Relaxed structures: amorphous As20In8Se46Te26

A learned potential made each cell by melting and quenching, and DFT then relaxed it at 0 K.

A cell of the glass, with its volume free (As20In8Se46Te26), relaxed in r2SCAN+rVV10:
100
Lattice="14.5416 0 0 0 14.5416 0 0 0 14.5416" pbc="T T T"
Te 11.718 4.715 0.195
As 8.752 1.05 0.338
Se 1.473 5.474 0.362
As 1.035 3.122 0.562
Se 6.535 1.966 0.81
Se 5.547 6.353 0.994
Se 3.157 2.013 1.128
Se 12.726 8.567 1.064
Te 3.382 9.451 1.095
In 10.663 10.248 1.075
Se 4.319 13.175 1.173
As 13.239 13.073 1.482
As 6.296 11.574 1.633
Se 0.468 11.455 1.907
Se 8.365 9.432 2.004
Te 12.476 2.921 2.09
Se 8.958 4.48 2.07
Se 11.394 12.196 2.708
In 0.78 5.908 2.807
As 3.784 3.559 2.919
As 13.714 9.656 2.944
Se 14.221 0.23 2.963
Se 4.902 10.19 3.095
Se 7.529 13.038 3.216
As 6.433 6.704 3.291
Se 1.265 8.431 3.391
In 5.28 14.333 3.351
Se 7.158 4.427 3.589
Te 12.767 5.119 3.791
Te 9.693 1.119 4.117
Se 1.693 3.767 4.064
Te 10.136 7.588 4.263
Se 4.352 6.396 4.535
Se 4.866 2.059 4.587
Se 3.497 13.043 4.807
Te 8.894 9.983 5.141
Te 0.232 13.499 5.09
As 2.597 0.646 5.344
Te 10.357 3.397 5.606
Te 13.428 7.509 5.892
Te 9.684 13.814 6.192
As 5.468 5.296 6.441
Se 7.49 6.621 6.413
Te 7.035 12.905 6.378
Se 13.041 0.231 6.476
Se 11.02 6.84 6.564
Te 5.292 9.831 6.628
Se 1.806 10.076 6.687
Se 12.661 10.956 6.718
Te 0.062 3.345 7.152
Te 8.463 2.867 7.493
Te 0.634 6.044 7.479
Se 9.044 9.516 7.637
Se 2.884 0.47 7.734
As 6.957 8.341 8.037
As 12.617 12.965 8.089
As 14.411 10.128 8.192
Se 4.286 6.292 8.296
Te 2.973 2.948 8.364
As 3.419 9.606 8.419
As 10.515 1.524 8.461
Se 0.21 12.413 9.015
Te 6.119 13.437 9.001
Se 5.556 2.762 9.147
Se 11.432 3.582 9.482
As 13.778 3.144 9.701
Te 9.905 12.49 9.72
Se 13.92 0.761 9.899
Se 8.562 5.396 9.949
Te 3.68 11.78 10.003
Te 11.953 7.02 10.093
Se 11.833 9.626 10.104
In 5.961 5.439 10.206
Se 9.702 0.406 10.481
Te 7.442 11.575 10.558
Te 1.686 6.235 10.868
Se 1.648 10.25 11.128
As 8.628 7.428 11.2
As 6.015 2.095 11.415
Se 6.27 7.83 11.459
Se 4.2 0.616 11.814
Te 13.724 6.294 12.05
Te 2.886 8.295 12.282
In 14.234 0.593 12.502
Se 5.318 4.191 12.519
As 12.036 9.651 12.508
As 11.463 2.846 12.824
Se 0.94 2.865 12.762
Se 13.112 11.817 12.785
Se 9.034 2.641 12.989
Se 9.928 10.565 13.121
Se 9.024 6.66 13.516
As 0.778 11.242 13.477
Se 1.506 13.488 13.485
Se 8.071 13.663 13.635
Te 5.205 10.278 13.659
In 5.601 14.473 13.872
Se 12.023 0.812 13.959
In 7.385 4.58 14.395
In 7.097 8.268 14.443

A cell of the glass, with its volume free (As20In8Se46Te26), relaxed in r2SCAN+rVV10:
100
Lattice="14.6292 0 0 0 14.6292 0 0 0 14.6292" pbc="T T T"
Se 11.465 0.196 0.077
Se 7.298 14.249 0.127
Se 11.687 3.857 0.17
As 14.258 9.8 0.327
As 7.686 11.863 0.376
Se 0.905 13.967 0.504
Te 8.126 8.221 0.602
Te 5.282 8.284 0.584
Te 12.506 11.605 1.042
As 13.72 6.263 1.164
As 2.261 11.953 1.269
Te 2.324 1.679 1.419
As 5.872 3.506 1.381
As 11.642 2.037 1.685
Te 11.031 6.284 1.867
Se 4.295 12.879 1.969
Se 9.271 1.764 2.172
Se 14.594 8.227 2.19
Se 3.642 4.075 2.268
As 14.008 13.306 2.369
Se 7.285 5.119 2.616
Se 6.192 1.61 2.773
Te 8.404 11.609 2.94
Te 14.597 4.599 3.014
Se 11.311 8.516 3.236
Se 1.06 11.905 3.388
As 8.659 3.471 3.787
Se 4.809 7.17 3.798
Se 10.831 4.684 3.887
Te 10.305 13.384 3.887
In 4.44 2.745 4.481
Te 3.008 8.866 4.484
Se 12.076 11.665 4.516
Te 9.191 8.804 4.678
Se 3.099 0.42 4.847
Se 14.45 1.573 5.006
As 5.502 11.187 5.126
Te 14.011 6.125 5.202
Te 6.689 13.569 5.458
Se 11.009 1.866 5.661
In 6.007 7.36 6.071
Se 2.405 3.786 6.229
Te 1.706 7.209 6.236
Se 7.896 5.542 6.367
Se 12.623 8.967 6.43
As 1.688 1.485 6.516
Se 6.082 2.629 6.484
As 9.862 6.944 6.495
Se 6.772 9.802 6.656
As 11.459 11.112 6.803
Te 3.585 11.954 6.801
As 4.652 14.446 6.846
As 13.005 1.506 6.969
Te 9.514 2.681 7.641
Se 13.271 12.412 7.809
Se 10.01 13.677 7.817
Se 13.218 3.652 8.076
In 4.457 3.878 8.055
Se 4.809 6.519 8.358
Se 9.098 8.073 8.536
Te 13.567 8.307 8.68
As 8.57 11.976 8.824
In 7.343 6.133 9.239
Se 1.733 13.362 9.382
Se 2.552 9.826 9.466
In 0.171 10.939 9.503
Te 11.482 2.497 9.554
As 11.591 13.269 9.619
Se 5.793 14.349 9.605
Se 7.288 3.513 9.714
In 4.201 12.203 9.803
Te 11.335 6.737 9.965
Se 6.164 10.337 10.086
Se 10.506 11.141 10.095
Se 3.498 2.669 10.156
Te 1.474 4.254 10.542
Te 2.271 7.448 10.52
Se 9.274 0.316 10.848
As 7.592 13.216 10.771
Se 14.408 0.881 10.973
Se 13.246 5.716 11.572
As 1.004 13.564 11.686
Se 13.915 11.824 11.788
Se 7.564 6.739 11.894
As 13.896 8.002 11.945
Te 6.17 3.269 11.995
Te 9.844 5.649 12.274
As 5.966 10.618 12.46
Se 3.836 12.016 12.567
Se 4.98 8.44 12.715
Te 8.784 9.276 12.79
Se 1.464 7.852 12.9
Te 13.722 2.15 13.081
Te 1.199 4.051 13.241
In 9.313 0.76 13.379
Te 8.441 3.467 13.696
Se 9.605 11.685 13.667
Se 3.546 1.535 13.819
Se 12.471 8.647 13.831
In 4.731 13.887 14.192

A cell of the glass, with its volume free (As20In8Se46Te26), relaxed in r2SCAN+rVV10:
100
Lattice="14.5291 0 0 0 14.5291 0 0 0 14.5291" pbc="T T T"
Te 0.456 6.87 0.114
Se 4.007 10.72 0.252
Se 11.769 9.062 0.638
Se 1.251 9.212 0.648
Se 7.921 9.645 0.581
Te 13.612 3.49 1.024
Te 12.604 13.34 0.974
Te 3.742 3.638 1.112
Te 5.776 1.695 1.202
As 12.68 6.998 1.43
Te 0.661 12.681 1.688
In 6.146 8.26 1.843
As 8.635 12.255 1.757
Te 9.5 6.286 1.976
As 9.178 3.745 2.222
Se 8.545 0.141 2.279
Te 11.609 2.375 2.533
Te 11.351 11.554 2.778
In 1.861 8.681 3.127
Te 1.803 0.213 3.24
Te 3.659 12.677 3.283
Se 4.487 9.475 3.503
Se 2.758 6.268 3.555
Se 13.27 7.837 3.616
Se 6.528 6.59 3.894
Se 7.64 11.712 3.869
Se 13.58 0.847 4.117
As 6.972 14.057 4.098
As 12.379 5.672 4.392
Se 8.547 3.688 4.512
Se 9.608 8.822 4.814
As 4.426 7.378 4.859
Se 10.881 12.923 4.911
As 9.83 1.649 4.961
Se 4.279 1.759 5.034
Se 14.4 4.619 4.973
Se 0.935 10.207 4.998
As 13.253 13.183 5.292
As 2.916 11.434 5.591
As 5.242 3.895 5.763
As 7.392 8.905 5.822
Se 8.115 0.351 6.044
In 13.414 2.53 6.218
Se 5.62 12.899 6.51
Se 11.646 6.051 6.672
Te 12.508 9.875 6.705
Se 1.759 13.23 6.659
Se 7.501 6.702 6.912
As 10.565 8.178 6.915
Se 10.901 2.342 7.003
In 3.795 0.295 7.133
Se 3.508 4.988 7.052
Se 1.172 2.056 7.386
Se 6.742 3.401 7.576
Se 8.211 10.561 7.585
Se 13.231 13.796 7.628
Se 0.76 7.259 7.925
Se 4.578 9.181 8.094
Te 10.775 14.001 8.396
As 14.115 5.255 8.539
As 6.271 11.748 8.488
Se 0.584 10.766 8.706
As 13.729 8.845 8.819
In 4.497 3.558 8.958
Te 8.097 7.678 9.239
Se 3.939 1.112 9.58
Te 7.556 13.925 9.618
As 0.866 2.104 9.74
Se 12.937 2.33 9.711
Te 11.07 11.501 9.687
As 5.486 7.831 9.835
In 2.701 9.871 9.878
Se 12.386 6.018 10.116
Se 1.259 4.468 10.208
Se 3.735 12.083 10.837
Se 8.035 5.768 10.915
Te 14.404 13.526 11.315
As 12.75 3.995 11.429
Te 8.654 12.101 11.401
Se 2.545 7.808 11.451
Se 6.265 9.431 11.526
Te 10.247 3.002 11.722
Te 4.978 4.531 11.685
Se 6.412 2.37 11.828
Se 10.033 9.163 11.892
Se 13.687 9.868 12.108
As 12.454 11.893 12.077
Te 2.056 12.345 12.719
As 11.987 8.248 12.881
Se 11.348 1.007 13.044
Te 2.734 3.471 13.11
In 7.941 7.72 13.078
In 4.25 8.712 13.139
Se 9.129 13.559 13.32
Te 13.839 1.45 13.561
Te 7.764 2.87 13.928
Se 9.751 5.96 14.028
Te 4.319 14.422 14.069
Se 5.567 6.744 14.321
Te 6.112 12.163 14.296

A cell of the glass, with its volume free (As20In8Se46Te26), relaxed in r2SCAN+rVV10:
100
Lattice="14.5516 0 0 0 14.5516 0 0 0 14.5516" pbc="T T T"
Se 2.523 1.054 0.348
Se 5.234 13.212 0.307
As 2.809 13.184 0.395
Te 8.299 9.834 0.688
Se 1.671 6.269 0.82
As 1.014 8.591 0.754
Se 11.632 12.512 0.789
In 7.211 3.821 0.851
Te 14.084 11.917 1.207
As 10.852 2.793 1.306
Se 6.243 6.236 1.382
Te 3.416 9.679 1.403
Se 12.398 7.019 1.6
Se 13.024 3.541 1.967
Te 10.552 10.427 2.241
Se 9.389 4.471 2.263
As 5.533 12.018 2.415
Se 6.565 2.023 2.876
Se 10.539 1.083 3.021
Se 1.655 3.567 3.134
As 1.04 5.929 3.146
Te 13.517 8.725 3.242
Se 3.812 13.281 3.578
Te 9.871 7.655 3.714
Te 7.265 13.519 3.844
Te 1.808 11.769 3.878
Se 14.1 0.199 4.235
Te 3.41 6.63 4.179
Te 12.22 12.982 4.222
In 12.615 2.44 4.314
As 5.275 3.466 4.281
Te 6.29 8.087 4.271
In 8.878 2.628 4.51
Te 8.03 11.185 5.209
Se 7.13 4.674 5.28
Se 2.904 1.285 5.403
Te 12.202 7.491 5.366
As 2.279 3.614 5.46
Se 10.901 4.022 5.673
Se 2.678 8.511 5.732
Se 8.398 7.976 5.805
Te 5.412 10.222 5.851
As 5.203 1.711 6.049
Se 8.942 0.509 6.268
Te 14.095 10.031 6.314
Se 12.296 11.857 6.482
Te 1.822 11.673 6.681
Te 14.548 3.219 6.772
Se 14.525 6.377 6.876
As 0 0.561 6.959
Se 12.242 0.466 7.509
As 6.657 4.75 7.736
As 2.032 7.148 7.679
Se 5.804 12.786 7.741
Se 4.75 3.231 7.875
Se 5.582 6.869 7.861
In 11.08 2.773 7.976
In 8.174 11.439 8.218
As 7.76 0.718 8.378
Se 10.377 9.868 8.354
Se 3.336 14.441 8.491
As 11.393 6.342 8.955
Se 8.826 2.662 9.262
Te 1.494 9.232 9.28
Se 9.257 13.561 9.48
Te 1.135 0.591 9.676
Se 0.354 12.685 9.801
As 4.577 12.832 9.832
Se 12.098 4.266 9.893
Se 9.217 6.726 9.985
As 12.487 12.931 10.054
In 4.471 6.73 10.226
Se 3.782 9.242 10.377
As 9.869 9.016 10.53
Te 0.833 4.363 10.552
Te 7.209 10.064 10.629
Te 12.766 7.812 10.706
Se 12.545 0.798 10.834
Se 3.389 4.493 10.943
Se 5.749 14.363 11.27
In 7.724 12.695 11.614
As 6.649 4.056 11.854
Se 12.338 11.519 11.93
Se 6.435 6.554 12.178
As 9.017 1.541 12.405
Se 2.355 12.688 12.635
Se 12.134 6.513 12.796
Se 8.872 3.959 12.898
Se 0.886 8.733 12.952
Te 11.479 0.89 13.117
Te 0.106 3.735 13.144
In 0.172 11.297 13.075
Te 0.619 1.004 13.199
Se 5.363 3.169 13.604
Se 4.726 8.93 13.892
Se 9.447 7.844 13.993
As 4.774 6.454 14.083
As 11.749 8.443 14.286
Te 8.564 12.766 14.352
Se 8.213 0.872 14.543

A cell of the glass, with its volume free (As20In8Se46Te26), relaxed in r2SCAN+rVV10:
100
Lattice="14.5816 0 0 0 14.5816 0 0 0 14.5816" pbc="T T T"
Se 8.289 5.766 0.236
As 13.582 4.278 0.288
Se 3.996 11.157 0.303
Se 13.715 6.821 0.427
As 13.831 0.191 0.563
As 1.589 7.065 0.554
As 10.582 6.299 0.715
As 6.371 11.503 0.786
Se 4.83 7.261 1.044
Se 12.244 10.984 1.046
Te 2.918 0.487 1.179
Se 9.226 2.179 1.225
Se 0.962 13.429 1.547
In 7.377 8.048 1.587
Se 1.281 9.227 1.649
Te 9.511 12.889 1.711
As 7.807 0.376 1.803
Se 10 8.643 2.149
Te 1.538 2.735 2.185
Se 5.306 3.614 2.182
In 3.914 9.394 2.438
In 7.96 4.182 2.56
Te 12.4 1 2.671
Se 10.811 5.178 2.914
Se 6.431 10.354 2.956
Te 4.92 14.203 3.306
Se 2.254 11.299 3.843
Te 14.399 7.978 3.935
Te 2.397 5.918 3.985
Se 7.564 6.626 3.966
As 9.935 7.169 4.058
Te 0.059 1.023 4.29
Te 12.411 11.718 4.524
Te 4.736 4.373 4.629
Se 7.671 2.724 4.807
Se 3.848 7.91 4.788
Te 13.933 3.76 4.914
Te 3.055 13.385 5.127
As 6.773 13.431 5.415
In 1.695 9.347 5.494
Te 9.888 11.604 5.603
As 9.167 14.126 5.675
Se 3.277 2.565 5.858
As 9.732 2.761 5.971
Se 10.488 5.022 6.334
Te 13.483 6.612 6.305
Te 6.614 10.964 6.528
Te 13.986 12.367 6.685
Te 1.163 3.637 7.175
Se 6.156 0.197 7.269
Se 1.459 0.254 7.589
Se 12.179 0.99 7.729
Te 1.249 6.504 7.767
As 13.507 10.043 7.845
As 8.437 0.038 8.094
Se 5.159 5.36 8.141
Se 1.273 9.421 8.078
Se 8.715 2.527 8.157
Se 7.841 7.777 8.338
In 9.882 6.237 8.55
Se 7.146 11.648 8.887
Te 3.68 3.455 9.04
As 3.296 0.144 9.168
Se 3.459 12.297 9.231
Se 12.119 7.351 9.349
In 14.291 1.198 9.371
In 11.248 2.738 9.461
Te 4.334 7.369 9.51
Te 9.561 10.748 9.474
Se 13.717 3.709 9.887
Se 13.094 10.607 10.135
As 11.003 13.822 10.21
As 0.203 12.348 10.323
Se 9.916 4.885 10.836
Te 7.818 8.469 10.802
Te 6.2 1.543 10.951
Se 1.99 0.694 11.074
Se 4.634 10.04 11.196
Se 13.264 14.076 11.27
Se 10.387 1.185 11.435
Se 3.376 4.342 11.421
As 11.844 6.251 11.463
Se 5.849 6.765 11.495
As 3.551 12.117 11.613
Se 9.762 12.188 11.576
Se 1.229 11.435 12.245
As 4.284 2.394 12.607
Te 10.594 8.329 12.744
Te 0.501 3.699 12.845
Se 2.027 7.78 12.938
As 7.652 2.089 13.151
In 4.506 8.774 13.476
Te 13.046 9.31 13.808
Se 5.941 3.696 13.881
Se 7.342 9.743 14.021
Se 11.388 4.089 14.111
As 12.682 12.808 14.107
Se 6.809 0.064 14.158
Se 10.529 13.927 14.166
Se 2.438 4.02 14.565

A cell of the glass, with its volume free (As20In8Se46Te26), relaxed in r2SCAN+rVV10:
100
Lattice="14.5591 0 0 0 14.5591 0 0 0 14.5591" pbc="T T T"
As 0.686 13.687 0.08
Te 9.246 9.406 0.191
As 13.515 2.863 0.393
Se 7.948 4.184 0.531
Se 1.8 6.718 0.627
Te 2.188 1.462 0.828
Se 9.086 0.583 0.93
Se 12.317 4.828 1.029
As 5.864 3.346 1.364
Te 4.994 11.392 1.443
Se 8.037 7.655 1.527
Se 12.603 0.953 1.571
Te 0.466 10.447 1.798
In 14.144 6.459 2.039
Se 0.655 3.018 2.138
Te 3.603 7.462 2.223
Se 8.63 11.33 2.169
Se 12.288 8.27 2.364
Te 11.245 11.601 2.752
Se 5.017 13.403 3.006
Te 2.861 10.19 3.245
Te 2.241 13.3 3.344
Te 7.004 1.972 3.384
As 10.718 6.766 3.467
As 9.024 3.662 3.626
In 8.083 9.265 3.726
Te 14.067 12.016 3.893
Se 10.705 13.788 4.088
As 12.484 3.451 4.186
Se 3.702 4.189 4.435
As 8.357 13.389 4.424
Se 0.624 6.261 4.457
Se 5.665 8.727 4.564
As 2.969 6.443 4.663
Se 8.05 5.327 5.039
Se 10.505 2.404 5.128
Se 12.136 5.669 5.162
Se 10.04 8.33 5.15
Se 14.003 2.865 6.021
In 5.802 4.449 5.993
Se 8.239 11.465 5.965
Te 2.178 14.373 5.97
Se 8.26 0.533 6.165
Te 13.469 9.085 6.241
Te 14.097 0.32 6.254
As 5.84 0.619 6.295
As 5.784 11.653 6.292
As 6.588 8.134 6.744
Te 11.663 11.008 7.135
Te 1.077 10.528 7.339
Se 5.118 6.481 7.615
Se 6.04 2.499 7.785
Te 0.421 5.861 7.86
Se 5.529 13.423 7.949
Se 5.734 10.027 8.068
As 11.847 4.405 8.334
Se 9.538 3.801 8.697
As 13.501 7.805 8.687
As 3.149 2.416 8.842
Se 11.346 6.742 8.771
Te 10.326 1.428 9.038
Te 13.846 11.947 9.031
Te 9.92 9.411 9.087
Se 0.737 2.104 9.599
Se 1.87 12.875 9.622
Te 9.002 11.93 9.85
Te 2.883 8.618 9.916
Se 3.524 4.445 10.095
In 0.774 4.665 10.373
Se 4.226 0.95 10.482
Te 5.43 7.752 10.748
Se 12.376 4.163 10.752
Se 8.552 7.961 10.941
As 12.131 1.782 10.969
Se 5.409 11.654 11.001
Te 11.332 12.775 11.058
Se 7.74 14.497 11.292
In 1.743 0.36 11.481
In 2.786 11.267 11.482
Se 7.202 3.6 11.577
Se 0.108 6.395 12.233
In 4.581 2.988 12.295
As 2.063 7.814 12.389
Te 12.521 9.022 12.44
As 5.81 13.585 12.355
Se 14.021 14.312 12.748
Te 10.27 7.334 12.767
As 7.328 10.357 12.767
Se 1.022 9.907 12.936
Se 10.903 2.162 13.053
Se 1.934 2.642 13.149
As 6.983 5.439 13.173
Se 11.59 11.286 13.189
In 8.046 1.684 13.317
Te 5.444 8.639 13.416
Se 2.806 13.303 13.503
Se 4.683 5.25 13.725
Se 7.003 12.366 14.182
As 11.121 0.099 14.385
Se 5.529 1.437 14.388
